Relaxed structures from a DFT study of a vacancy of As next to interstitial H in GaAs (F-43m)

They can include metastable forms and reference structures, such as a clean host or a free molecule. Learned potentials proposed many of the starting structures, and made any amorphous part.

A periodic cell (As127Ga128H, charge +2), relaxed in DD-r2SCAN (8.6% exact exchange):
256
Lattice="-11.3152 11.3152 11.3152 11.3152 -11.3152 11.3152 11.3152 11.3152 -11.3152" pbc="T T T"
As 12.726 9.898 -9.884
As 9.897 12.728 -9.895
Ga 11.306 8.478 -8.475
Ga 8.482 11.307 -8.483
As 7.071 7.071 -7.072
As 12.727 7.069 -7.068
As 9.897 9.899 -7.068
As 7.071 12.725 -7.071
Ga 5.657 5.666 -5.655
Ga 11.313 5.655 -5.655
Ga 16.964 5.662 -5.663
Ga 8.483 8.485 -5.655
Ga 14.14 8.484 -5.656
Ga 5.656 11.311 -5.658
Ga 11.312 11.312 -5.656
Ga 8.49 14.136 -5.663
Ga 5.684 16.939 -5.673
As 7.077 4.249 -4.248
As 12.729 4.242 -4.244
As 18.375 4.251 -4.235
As 4.245 7.079 -4.243
As 9.899 7.071 -4.243
As 15.556 7.072 -4.242
As 7.07 9.9 -4.244
As 4.242 12.724 -4.242
As 9.9 12.728 -4.243
As 7.079 15.547 -4.235
As 4.264 18.353 -4.198
Ga 11.32 2.831 -2.826
Ga 5.684 2.855 -2.807
Ga 2.838 5.68 -2.818
Ga 8.49 5.662 -2.823
Ga 14.144 5.653 -2.833
Ga 5.659 8.492 -2.826
Ga 11.314 8.486 -2.833
Ga 2.825 11.314 -2.826
Ga 8.481 11.316 -2.833
Ga 5.651 14.138 -2.829
As 7.079 1.415 -1.409
As 12.728 1.412 -1.414
As 18.381 1.412 -1.411
As 9.901 4.243 -1.413
As 15.557 4.24 -1.415
As 4.243 4.251 -1.409
As 1.412 7.078 -1.41
As 7.071 7.073 -1.413
As 12.728 7.068 -1.421
As 4.241 9.9 -1.414
As 9.896 9.899 -1.421
As 1.412 12.726 -1.411
As 7.069 12.728 -1.415
As 4.241 15.553 -1.411
Ga 5.684 0.015 0.034
Ga 11.319 0.001 0.005
Ga 8.494 2.836 0.01
Ga 14.149 2.82 -0.004
Ga 19.8 2.82 0.001
Ga 2.844 2.856 0.034
Ga 16.979 5.648 -0.008
Ga 0.001 5.662 0
Ga 5.664 5.666 0.01
Ga 11.316 5.658 -0.004
Ga 2.829 8.491 0.005
Ga 8.486 8.488 -0.004
Ga -0.002 11.312 0.003
Ga 5.649 11.32 -0.004
Ga 2.82 14.141 0.004
Ga 8.476 14.151 -0.008
Ga 5.649 16.972 0.001
Ga 2.794 19.775 0.028
Ga -0.028 22.596 0.028
As 7.079 -1.422 1.426
As 12.73 -1.415 1.416
As 4.243 1.415 1.427
As 9.901 1.413 1.417
As 15.557 1.41 1.415
As 7.073 4.245 1.419
As 12.722 4.232 1.407
As 18.388 4.239 1.413
As 1.406 4.251 1.426
As -1.414 7.071 1.415
As 4.242 7.073 1.417
As 9.896 7.068 1.414
As 15.558 7.067 1.407
As 1.414 9.901 1.416
As 7.06 9.893 1.407
As 12.728 9.9 1.38
As -1.415 12.73 1.415
As 4.238 12.729 1.415
As 9.895 12.73 1.407
As 1.409 15.565 1.408
As 7.067 15.56 1.413
As -1.418 18.385 1.417
As 4.241 18.384 1.42
Ga 5.651 -2.829 2.835
Ga 11.312 -2.823 2.827
Ga 2.827 -0.001 2.843
Ga 8.49 0.005 2.837
Ga 14.144 -0.004 2.83
Ga 0 2.822 2.835
Ga 5.663 2.835 2.84
Ga 11.315 2.823 2.835
Ga 16.978 2.818 2.823
Ga -2.821 5.648 2.822
Ga 14.159 5.624 2.802
Ga 2.833 5.662 2.837
Ga 8.485 5.656 2.837
Ga 0.005 8.484 2.827
Ga 5.651 8.487 2.835
Ga 11.326 8.497 2.784
Ga -2.821 11.312 2.829
Ga 2.824 11.316 2.83
Ga 8.452 11.331 2.802
Ga -0.002 14.147 2.826
Ga 5.646 14.15 2.823
Ga -2.833 16.969 2.832
Ga 2.82 16.969 2.832
As 7.069 -4.242 4.245
As 12.729 -4.236 4.241
As 4.242 -1.415 4.249
As 9.9 -1.415 4.245
As 15.561 -1.416 4.241
As 1.413 1.413 4.249
As 7.071 1.414 4.248
As 12.728 1.409 4.244
As -1.414 4.24 4.245
As 4.242 4.243 4.248
As 9.897 4.238 4.245
As 15.558 4.231 4.243
As 12.684 7.038 4.222
As -4.236 7.067 4.243
As 1.413 7.072 4.245
As 7.066 7.068 4.245
As -1.408 9.9 4.241
As 4.237 9.9 4.244
As 9.866 9.855 4.222
As -4.241 12.731 4.242
As 1.412 12.732 4.241
As 7.059 12.73 4.243
As -1.415 15.558 4.243
As 4.238 15.558 4.244
Ga 14.397 8.207 5.404
Ga 11.036 11.569 5.404
Ga 11.304 -5.635 5.648
Ga -2.807 8.476 5.648
Ga 8.452 14.171 5.642
Ga 8.481 -2.824 5.657
Ga 14.144 -2.824 5.657
Ga 5.656 0.001 5.662
Ga 11.312 -0.002 5.661
Ga 2.829 2.828 5.662
Ga 8.482 2.826 5.666
Ga 14.143 2.815 5.659
Ga 11.288 5.63 5.692
Ga 0.004 5.653 5.657
Ga 5.654 5.654 5.666
Ga 2.827 8.484 5.661
Ga 8.459 8.459 5.692
Ga -5.611 11.303 5.67
Ga 0.005 11.316 5.657
Ga 5.643 11.314 5.659
Ga -2.821 14.143 5.66
Ga 2.824 14.143 5.657
As 12.728 -7.038 7.073
As 9.896 -4.237 7.074
As 1.413 -1.415 7.072
As 7.07 -1.414 7.072
As 12.728 -1.414 7.073
As 4.245 1.417 7.074
As 9.897 1.41 7.074
As 1.415 4.242 7.072
As 7.078 4.25 7.077
As 12.726 4.227 7.075
As -1.408 7.067 7.074
As 4.239 7.069 7.074
As 9.917 7.089 7.09
As -4.21 9.9 7.073
As 1.414 9.9 7.073
As 7.055 9.898 7.075
As -1.408 12.732 7.072
As 4.237 12.728 7.073
As 9.866 12.751 7.118
H 12.298 9.469 7.503
Ga 11.37 8.542 8.431
Ga 11.326 -8.442 8.476
Ga 8.486 -5.653 8.485
Ga 5.659 -2.831 8.481
Ga 11.314 -2.825 8.487
Ga 2.829 0 8.481
Ga 8.483 -0.003 8.488
Ga -0.003 2.831 8.481
Ga 5.66 2.832 8.488
Ga 11.306 2.817 8.495
Ga 14.109 5.63 8.514
Ga -2.825 5.658 8.485
Ga 2.826 5.655 8.488
Ga 8.491 5.662 8.497
Ga -5.613 8.497 8.476
Ga 0.003 8.486 8.487
Ga 5.645 8.478 8.495
Ga -2.807 11.325 8.497
Ga 2.827 11.312 8.489
Ga 8.459 11.281 8.514
Ga 5.651 14.138 8.486
Ga -8.233 11.569 8.766
As 12.684 -9.88 9.935
As 9.896 -7.071 9.905
As 7.071 -4.244 9.9
As 4.245 -1.415 9.894
As 9.899 -1.414 9.902
As 1.414 1.417 9.894
As 7.071 1.415 9.901
As -1.416 4.243 9.9
As 4.243 4.243 9.901
As 9.898 4.24 9.904
As -4.243 7.068 9.905
As 1.414 7.071 9.902
As 7.069 7.069 9.904
As 12.711 7.089 9.884
As -7.051 9.855 9.935
As -1.408 9.899 9.905
As 4.239 9.899 9.904
As 9.917 9.883 9.884
Ga 2.838 -2.84 11.293
Ga 8.49 -2.835 11.311
Ga -0.011 0.009 11.293
Ga 5.657 -0.003 11.307
Ga 2.826 2.828 11.307
Ga 8.482 2.825 11.319
Ga -0.007 5.662 11.311
Ga 5.654 5.654 11.319
Ga 11.304 5.662 11.311
Ga -2.825 8.488 11.315
Ga 2.826 8.485 11.318
Ga 8.491 8.476 11.31
Ga 5.654 11.307 11.319
As 7.077 -1.409 12.724
As 4.244 1.416 12.727
As 1.419 4.249 12.724
As 7.069 4.241 12.732
As -1.416 7.073 12.73
As 4.243 7.071 12.73
As 7.078 9.896 12.723
Ga 5.684 -2.85 14.118
Ga 2.816 -0.012 14.096
Ga 5.656 2.828 14.145
Ga -0.022 2.855 14.118
Ga -2.839 5.666 14.137
Ga 2.826 5.666 14.145
Ga 5.66 8.485 14.141
As 4.257 -1.382 15.544
As 1.446 1.429 15.544
As 4.244 4.246 15.557
As -1.42 4.25 15.558
Ga 2.816 2.876 16.985
As 4.257 1.429 18.355

A periodic cell (As127Ga128H), relaxed in DD-r2SCAN (8.6% exact exchange):
256
Lattice="-11.3152 11.3152 11.3152 11.3152 -11.3152 11.3152 11.3152 11.3152 -11.3152" pbc="T T T"
Ga 11.329 8.494 -8.495
Ga 8.495 11.312 -8.497
As 7.081 7.088 -7.076
As 12.744 7.083 -7.076
As 9.911 9.903 -7.077
As 7.076 12.717 -7.076
Ga 11.334 5.677 -5.657
Ga 8.497 8.496 -5.657
Ga 5.659 11.312 -5.655
Ga 8.498 14.12 -5.658
Ga 5.667 5.688 -5.647
Ga 5.694 16.918 -5.621
As 12.731 4.245 -4.243
As 7.082 4.277 -4.233
As 4.238 7.088 -4.233
As 9.911 7.084 -4.241
As 7.077 9.901 -4.237
As 4.238 12.717 -4.238
As 7.093 15.506 -4.222
Ga 11.316 2.828 -2.83
Ga 5.67 2.885 -2.794
Ga 2.82 5.679 -2.815
Ga 8.494 5.679 -2.821
Ga 14.149 5.65 -2.825
Ga 5.657 8.496 -2.818
Ga 11.327 8.488 -2.826
Ga 2.818 11.312 -2.82
Ga 8.493 11.315 -2.822
Ga 5.656 14.12 -2.816
As 7.069 1.425 -1.415
As 9.897 4.243 -1.418
As 15.558 4.231 -1.411
As 4.238 4.278 -1.392
As 1.397 7.083 -1.396
As 7.074 7.084 -1.404
As 12.728 7.064 -1.411
As 4.238 9.903 -1.403
As 9.91 9.897 -1.405
As 7.076 12.717 -1.399
As 4.242 15.559 -1.43
Ga 2.825 2.825 -0.014
Ga 8.485 2.828 0.001
Ga 14.144 2.796 -0.017
Ga 19.802 2.824 0.001
Ga 11.314 5.641 0
Ga 16.966 5.645 0.015
Ga 5.657 5.677 0.02
Ga 2.819 8.494 0.014
Ga 8.489 8.488 0.013
Ga 14.171 8.451 -0.004
Ga 5.657 11.31 0.014
Ga 2.825 14.147 -0.007
As 4.241 1.418 1.407
As 9.885 1.397 1.41
As 15.563 1.399 1.41
As 1.406 4.242 1.408
As 7.072 4.245 1.417
As 12.701 4.177 1.386
As 18.382 4.23 1.42
As 15.528 7.028 1.433
As 4.238 7.083 1.43
As 9.904 7.064 1.414
As 1.4 9.904 1.425
As 7.076 9.9 1.429
As 12.733 9.863 1.419
As 4.24 12.733 1.415
As 1.407 15.557 1.407
As -1.397 18.398 1.398
As 4.24 18.385 1.405
Ga 11.305 -2.821 2.825
Ga 16.986 -2.817 2.817
Ga 2.829 0.003 2.822
Ga 8.47 -0.01 2.825
Ga 14.139 -0.006 2.824
Ga -0.008 2.832 2.826
Ga 5.654 2.829 2.827
Ga 11.298 2.796 2.83
Ga 16.965 2.818 2.835
Ga 14.096 5.586 2.781
Ga 2.821 5.655 2.828
Ga 8.489 5.65 2.835
Ga -0.02 8.491 2.841
Ga 5.658 8.488 2.844
Ga 2.822 11.319 2.83
Ga 8.491 11.315 2.839
Ga -0.015 14.14 2.825
Ga 5.658 14.146 2.827
Ga -2.816 16.994 2.821
Ga 2.827 16.97 2.822
Ga 11.31 8.451 2.857
As 7.067 -4.241 4.244
As 12.721 -4.227 4.247
As 4.246 -1.409 4.241
As 9.89 -1.414 4.246
As 15.557 -1.416 4.243
As 1.414 1.418 4.241
As 7.068 1.414 4.243
As 12.724 1.399 4.249
As -1.431 4.244 4.242
As 4.241 4.243 4.243
As 9.903 4.231 4.243
As 15.556 4.236 4.242
As 12.747 7.028 4.213
As 1.404 7.069 4.241
As 7.076 7.066 4.249
As -1.442 9.905 4.246
As 4.24 9.906 4.246
As 9.912 9.899 4.245
As 1.406 12.733 4.242
As 7.076 12.734 4.245
As -1.393 15.593 4.239
As 4.243 15.559 4.242
As -4.196 12.807 4.266
Ga -0.016 11.317 5.649
Ga 11.31 -5.636 5.669
Ga 2.843 -2.828 5.659
Ga 8.476 -2.824 5.663
Ga 14.131 -2.817 5.672
Ga 0.013 -0.005 5.658
Ga 5.657 0.001 5.661
Ga 11.305 -0.005 5.668
Ga 2.826 2.831 5.658
Ga 8.485 2.822 5.662
Ga 14.149 2.818 5.651
Ga 11.329 5.645 5.652
Ga -0.017 5.661 5.655
Ga 5.659 5.65 5.663
Ga -2.87 8.493 5.654
Ga 2.822 8.484 5.652
Ga 8.496 8.481 5.657
Ga 5.66 11.316 5.658
Ga 11.367 11.257 5.676
Ga 2.826 14.144 5.655
Ga -2.794 14.2 5.671
Ga 5.662 16.966 5.66
As -4.3 9.944 7.016
As 7.081 -7.076 7.079
As 12.721 -7.049 7.081
As 4.249 -4.249 7.076
As 9.885 -4.233 7.087
As 1.428 -1.415 7.076
As 7.065 -1.412 7.083
As 12.7 -1.419 7.101
As -1.4 1.402 7.077
As 4.244 1.419 7.076
As 9.891 1.406 7.086
As 1.408 4.248 7.069
As 7.078 4.24 7.082
As 12.734 4.23 7.067
As -1.437 7.078 7.063
As 4.244 7.074 7.068
As 9.931 7.076 7.057
As 1.403 9.898 7.06
As 7.082 9.903 7.066
As -1.416 12.741 7.07
As 4.243 12.729 7.069
As -7.05 12.807 7.12
Ga -5.662 8.493 8.446
Ga 11.449 8.505 8.358
Ga 11.32 -8.488 8.488
Ga 8.479 -5.65 8.507
Ga 5.656 -2.834 8.496
Ga 11.267 -2.819 8.536
Ga 2.839 0 8.492
Ga 8.476 -0.005 8.512
Ga 0.001 2.832 8.487
Ga 5.662 2.819 8.502
Ga 11.316 2.824 8.487
Ga -2.832 5.652 8.483
Ga 2.822 5.666 8.48
Ga 8.506 5.665 8.479
Ga 14.154 5.667 8.451
Ga -0.018 8.489 8.474
Ga 5.663 8.491 8.477
Ga -2.863 11.324 8.453
Ga 2.824 11.305 8.471
Ga 8.512 11.31 8.477
Ga 5.662 14.138 8.486
As 9.978 9.888 9.825
As 9.899 -7.074 9.903
As 7.056 -4.239 9.931
As 4.244 -1.416 9.913
As 1.424 1.421 9.906
As 7.058 1.396 9.937
As 12.716 1.407 9.911
As -1.413 4.245 9.903
As 9.902 4.241 9.9
As 4.252 4.261 9.896
As -4.253 7.078 9.879
As 1.407 7.081 9.892
As 7.087 7.082 9.886
As 12.75 7.077 9.872
As -7.07 9.905 9.874
As -1.44 9.907 9.876
As 4.245 9.901 9.891
As 1.409 12.712 9.886
As 7.085 12.721 9.891
As 9.824 -1.428 9.979
Ga 11.294 -5.649 11.326
Ga -0.002 0.014 11.314
Ga 11.289 -0.001 11.329
Ga -2.829 2.832 11.317
Ga 8.487 2.827 11.321
Ga 2.823 2.865 11.305
Ga -5.661 5.661 11.299
Ga -0.007 5.672 11.309
Ga 5.668 5.679 11.31
Ga 11.326 5.666 11.295
Ga -8.475 8.491 11.296
Ga -2.842 8.489 11.298
Ga 2.825 8.495 11.305
Ga 8.535 8.496 11.267
Ga -5.667 11.317 11.3
Ga -0.017 11.309 11.299
Ga 5.667 11.31 11.306
Ga 5.675 -0.058 11.368
Ga 8.358 -2.81 11.45
As 9.91 -9.908 12.717
As -1.41 1.421 12.74
As 9.867 1.397 12.747
As 4.293 1.462 12.724
As -4.247 4.248 12.724
As 1.416 4.268 12.732
As 7.08 4.266 12.722
As -1.424 7.081 12.723
As 4.246 7.088 12.722
As -9.891 9.904 12.715
As -4.256 9.898 12.719
As 1.404 9.902 12.72
As 7.101 9.896 12.701
As 9.871 -4.238 12.751
As 6.847 -1.492 12.964
Ga 2.617 0.256 13.933
Ga -0.011 2.865 14.139
Ga -2.836 5.666 14.138
Ga 2.83 5.687 14.146
Ga -5.664 8.484 14.138
Ga 8.45 -5.648 14.154
Ga 8.417 -0.018 14.156
Ga 5.691 2.88 14.182
Ga 5.199 -2.902 14.551
As 7.022 -4.251 15.582
As 1.408 1.462 15.609
As -1.42 4.261 15.568
As 4.248 4.284 15.564
H 4.632 -0.525 15.948
Ga 3.235 -2.901 16.515
Ga 5.634 0.144 16.95
Ga -2.814 2.819 16.978
Ga 2.866 2.88 17.007
As 1.648 -1.492 18.163
As 4.266 -4.251 18.338
As -1.379 1.396 18.374
Ga 2.84 -0.018 19.733
As 1.431 1.397 21.183
Ga 0.013 -0.001 22.605

A periodic cell (As127Ga128H, charge +2), relaxed in r2SCAN:
256
Lattice="-11.3358 11.3358 11.3358 11.3358 -11.3358 11.3358 11.3358 11.3358 -11.3358" pbc="T T T"
As 12.749 9.916 -9.903
As 9.915 12.751 -9.913
Ga 11.327 8.493 -8.49
Ga 8.498 11.328 -8.499
As 7.084 7.084 -7.085
As 12.75 7.082 -7.081
As 9.915 9.917 -7.081
As 7.084 12.748 -7.084
Ga 5.667 5.676 -5.665
Ga 11.334 5.665 -5.665
Ga 16.995 5.672 -5.673
Ga 8.499 8.5 -5.665
Ga 14.166 8.5 -5.666
Ga 5.666 11.332 -5.668
Ga 11.333 11.333 -5.666
Ga 8.505 14.162 -5.673
Ga 5.694 16.971 -5.684
As 12.752 4.25 -4.251
As 7.089 4.256 -4.256
As 4.253 7.092 -4.25
As 9.917 7.083 -4.251
As 15.584 7.084 -4.25
As 7.083 9.919 -4.251
As 9.918 12.751 -4.25
As 18.409 4.258 -4.243
As 4.249 12.747 -4.25
As 7.092 15.576 -4.243
As 4.271 18.387 -4.205
Ga 11.341 2.836 -2.831
Ga 5.693 2.86 -2.812
Ga 2.843 5.691 -2.823
Ga 8.505 5.672 -2.827
Ga 14.17 5.663 -2.838
Ga 5.67 8.508 -2.831
Ga 11.335 8.501 -2.838
Ga 2.83 11.334 -2.832
Ga 8.497 11.337 -2.838
Ga 5.661 14.164 -2.834
As 7.092 1.417 -1.411
As 12.752 1.415 -1.416
As 18.415 1.415 -1.413
As 15.585 4.248 -1.418
As 4.251 4.258 -1.411
As 9.919 4.25 -1.416
As 1.415 7.091 -1.412
As 7.084 7.086 -1.416
As 12.751 7.08 -1.423
As 4.249 9.918 -1.416
As 9.914 9.917 -1.423
As 1.414 12.749 -1.414
As 7.081 12.752 -1.418
As 4.248 15.582 -1.413
Ga 5.694 0.016 0.033
Ga 11.34 0.001 0.005
Ga 8.509 2.841 0.01
Ga 14.175 2.826 -0.004
Ga 19.836 2.825 0.001
Ga 2.849 2.86 0.033
Ga 0.001 5.672 0
Ga 5.674 5.676 0.01
Ga 11.337 5.668 -0.004
Ga 17.01 5.658 -0.008
Ga 2.835 8.506 0.005
Ga 8.502 8.504 -0.004
Ga -0.002 11.333 0.003
Ga 5.659 11.341 -0.004
Ga 2.825 14.167 0.004
Ga 8.491 14.177 -0.008
Ga 5.659 17.003 0.001
Ga 2.799 19.811 0.027
Ga -0.028 22.638 0.027
As 7.092 -1.424 1.428
As 12.753 -1.417 1.418
As 4.251 1.417 1.429
As 9.92 1.416 1.42
As 15.586 1.412 1.418
As 12.745 4.24 1.41
As 18.422 4.246 1.415
As 1.409 4.258 1.428
As 7.086 4.253 1.422
As -1.417 7.084 1.418
As 4.249 7.086 1.42
As 9.914 7.081 1.416
As 15.587 7.08 1.41
As 1.416 9.92 1.418
As 7.073 9.911 1.41
As 12.751 9.918 1.383
As -1.418 12.753 1.418
As 4.246 12.752 1.418
As 9.913 12.753 1.41
As 1.412 15.593 1.41
As 7.08 15.589 1.415
As -1.42 18.418 1.42
As 4.248 18.417 1.422
Ga 5.661 -2.834 2.84
Ga 11.333 -2.828 2.832
Ga 2.833 -0.001 2.848
Ga 8.505 0.005 2.842
Ga 14.17 -0.004 2.835
Ga 0 2.827 2.84
Ga 5.674 2.84 2.845
Ga 11.336 2.828 2.841
Ga 17.009 2.823 2.828
Ga 14.185 5.635 2.808
Ga -2.826 5.658 2.827
Ga 2.839 5.672 2.842
Ga 8.5 5.667 2.843
Ga 0.005 8.499 2.832
Ga 5.661 8.502 2.841
Ga 11.346 8.513 2.79
Ga -2.827 11.333 2.835
Ga 2.83 11.336 2.835
Ga 8.469 11.352 2.808
Ga -0.002 14.173 2.831
Ga 5.656 14.176 2.828
Ga -2.838 17 2.837
Ga 2.825 17 2.837
As 12.752 -4.244 4.248
As 15.589 -1.419 4.248
As 12.707 7.051 4.23
As -1.41 9.919 4.248
As 9.885 9.873 4.23
As -4.248 12.754 4.249
As 1.415 12.756 4.248
As 7.081 -4.25 4.252
As 4.249 -1.418 4.257
As 9.918 -1.418 4.253
As 1.416 1.416 4.257
As 7.084 1.416 4.256
As 12.751 1.411 4.252
As -1.416 4.248 4.252
As 9.915 4.246 4.253
As 15.587 4.239 4.251
As 4.25 4.25 4.256
As -4.244 7.08 4.251
As 1.416 7.084 4.253
As 7.079 7.081 4.253
As 4.245 9.918 4.252
As 7.072 12.753 4.251
As -1.418 15.586 4.251
As 4.246 15.586 4.252
Ga 14.418 8.228 5.419
Ga 11.061 11.585 5.419
Ga 11.325 -5.645 5.659
Ga 8.497 -2.83 5.667
Ga 14.17 -2.829 5.668
Ga 5.666 0.001 5.672
Ga 11.333 -0.001 5.671
Ga 2.834 2.833 5.672
Ga 8.498 2.831 5.676
Ga 14.168 2.82 5.669
Ga 11.308 5.641 5.702
Ga 0.004 5.663 5.667
Ga 5.665 5.664 5.676
Ga -2.812 8.491 5.659
Ga 2.832 8.5 5.671
Ga 8.474 8.475 5.702
Ga -5.621 11.324 5.68
Ga 0.005 11.336 5.668
Ga 5.654 11.335 5.669
Ga -2.827 14.169 5.671
Ga 2.83 14.169 5.667
Ga 8.469 14.196 5.652
As 12.751 -7.051 7.086
As 9.914 -4.244 7.086
As 1.416 -1.418 7.085
As 7.083 -1.416 7.085
As 12.752 -1.417 7.086
As 4.253 1.42 7.087
As 9.915 1.413 7.087
As 1.417 4.25 7.085
As 12.749 4.235 7.088
As 7.091 4.258 7.09
As -1.411 7.08 7.086
As 4.246 7.082 7.087
As 9.936 7.102 7.104
As -4.217 9.918 7.086
As 1.417 9.918 7.086
As 7.068 9.916 7.088
As -1.41 12.755 7.085
As 4.245 12.752 7.086
As 9.885 12.773 7.13
H 12.32 9.486 7.517
Ga 11.392 8.559 8.445
Ga 11.346 -8.458 8.491
Ga 8.502 -5.664 8.5
Ga 5.67 -2.836 8.496
Ga 11.335 -2.83 8.503
Ga 2.834 0 8.497
Ga 8.499 -0.003 8.504
Ga -0.003 2.836 8.496
Ga 5.67 2.837 8.504
Ga 11.327 2.823 8.511
Ga 14.135 5.641 8.529
Ga -2.83 5.668 8.5
Ga 2.831 5.665 8.504
Ga 8.506 5.673 8.513
Ga -5.624 8.513 8.491
Ga 0.003 8.501 8.503
Ga 5.656 8.493 8.511
Ga -2.812 11.345 8.513
Ga 2.832 11.333 8.504
Ga 8.474 11.302 8.529
Ga 5.661 14.163 8.502
Ga -8.253 11.585 8.776
As 9.914 -7.084 9.923
As 7.084 -4.252 9.918
As 4.253 -1.417 9.912
As 9.917 -1.417 9.921
As 1.416 1.42 9.912
As 7.084 1.417 9.919
As 9.916 4.248 9.922
As -1.418 4.25 9.918
As 4.251 4.25 9.919
As -4.251 7.081 9.923
As 1.417 7.083 9.921
As 7.082 7.082 9.922
As 12.734 7.102 9.902
As -1.411 9.917 9.923
As 4.246 9.917 9.922
As 9.936 9.9 9.902
As 12.707 -9.898 9.953
As -7.065 9.873 9.953
Ga 2.843 -2.845 11.313
Ga 8.505 -2.84 11.332
Ga -0.011 0.009 11.313
Ga 5.667 -0.003 11.328
Ga 2.831 2.833 11.328
Ga 8.498 2.831 11.339
Ga -0.007 5.672 11.332
Ga 5.664 5.664 11.339
Ga 11.325 5.673 11.331
Ga -2.83 8.504 11.335
Ga 2.831 8.5 11.339
Ga 8.506 8.491 11.331
Ga 5.665 11.328 11.34
As 7.089 -1.412 12.748
As 4.252 1.419 12.75
As 1.422 4.256 12.748
As 7.091 9.914 12.746
As 7.082 4.249 12.755
As -1.418 7.086 12.753
As 4.251 7.084 12.753
Ga 5.693 -2.856 14.144
Ga 2.821 -0.012 14.122
Ga -0.022 2.86 14.144
Ga 5.667 2.833 14.17
Ga -2.845 5.676 14.163
Ga 2.831 5.676 14.17
Ga 5.67 8.5 14.167
As 4.265 -1.385 15.573
As 1.449 1.431 15.573
As -1.423 4.258 15.587
As 4.252 4.254 15.585
Ga 2.821 2.881 17.016
As 4.265 1.431 18.389
